Relaxed crystal structures

(HPOCl3)(AsF6) (Pnma), relaxed in r2SCAN+rVV10:
{"group": "Pnma", "cell": {"a": 12.656, "b": 8.272, "c": 8.137}, "sites": [["H", "4c", 0.0967, 0.25, 0.0448], ["As", "4c", 0.4361, 0.25, 0.6892], ["P", "4c", 0.2233, 0.25, 0.2317], ["O", "4c", 0.1763, 0.25, 0.0595], ["Cl", "4c", 0.1142, 0.25, 0.4014], ["Cl", "8d", 0.1875, 0.5591, 0.7577], ["F", "4c", 0.0684, 0.25, 0.7517], ["F", "4c", 0.308, 0.25, 0.6169], ["F", "4c", 0.3957, 0.25, 0.8918], ["F", "4c", 0.4815, 0.25, 0.4804], ["F", "8d", 0.0619, 0.5408, 0.1837]]}

SbHPOBr3F6 (Pnma), relaxed in r2SCAN+rVV10:
{"group": "Pnma", "cell": {"a": 13.005, "b": 8.646, "c": 8.664}, "sites": [["H", "4c", 0.0955, 0.25, 0.0631], ["Sb", "4c", 0.4367, 0.25, 0.6784], ["P", "4c", 0.2153, 0.25, 0.2429], ["O", "4c", 0.1727, 0.25, 0.0778], ["Br", "4c", 0.0942, 0.25, 0.4095], ["Br", "8d", 0.1912, 0.5491, 0.7703], ["F", "4c", 0.0783, 0.25, 0.767], ["F", "4c", 0.2999, 0.25, 0.6083], ["F", "4c", 0.399, 0.25, 0.8888], ["F", "4c", 0.4834, 0.25, 0.4665], ["F", "8d", 0.0607, 0.532, 0.1732]]}

Sb(AsF6)(OH)Cl3 (Pnma), relaxed in r2SCAN+rVV10:
{"group": "Pnma", "cell": {"a": 13.488, "b": 8.184, "c": 8.167}, "sites": [["H", "4c", 0.0943, 0.25, 0.0114], ["As", "4c", 0.4126, 0.25, 0.6682], ["Sb", "4c", 0.2197, 0.25, 0.2209], ["O", "4c", 0.1675, 0.25, 0.0083], ["Cl", "4c", 0.0985, 0.25, 0.4112], ["Cl", "8d", 0.1786, 0.5326, 0.74], ["F", "4c", 0.0294, 0.25, 0.7424], ["F", "4c", 0.2989, 0.25, 0.5681], ["F", "4c", 0.3569, 0.25, 0.8582], ["F", "4c", 0.4713, 0.25, 0.4757], ["F", "8d", 0.0872, 0.5371, 0.1656]]}

SbHPOCl3F6 (Pnma), relaxed in r2SCAN+rVV10:
{"group": "Pnma", "cell": {"a": 12.857, "b": 8.465, "c": 8.354}, "sites": [["H", "4c", 0.0968, 0.25, 0.0558], ["Sb", "4c", 0.4366, 0.25, 0.6926], ["P", "4c", 0.2211, 0.25, 0.2377], ["O", "4c", 0.1755, 0.25, 0.0695], ["Cl", "4c", 0.1136, 0.25, 0.4024], ["Cl", "8d", 0.191, 0.5631, 0.7634], ["F", "4c", 0.079, 0.25, 0.7496], ["F", "4c", 0.2989, 0.25, 0.6168], ["F", "4c", 0.396, 0.25, 0.9095], ["F", "4c", 0.4846, 0.25, 0.4725], ["F", "8d", 0.0616, 0.5272, 0.1862]]}

(HPOI3)(AsF6) (Pnma), relaxed in r2SCAN+rVV10:
{"group": "Pnma", "cell": {"a": 13.515, "b": 8.77, "c": 8.886}, "sites": [["H", "4c", 0.0928, 0.25, 0.0647], ["As", "4c", 0.441, 0.25, 0.6581], ["P", "4c", 0.2074, 0.25, 0.2431], ["O", "4c", 0.1663, 0.25, 0.0798], ["I", "4c", 0.0748, 0.25, 0.4203], ["I", "8d", 0.1926, 0.5294, 0.7712], ["F", "4c", 0.067, 0.25, 0.79], ["F", "4c", 0.32, 0.25, 0.5976], ["F", "4c", 0.4071, 0.25, 0.8463], ["F", "4c", 0.4813, 0.25, 0.4676], ["F", "8d", 0.0563, 0.5529, 0.156]]}
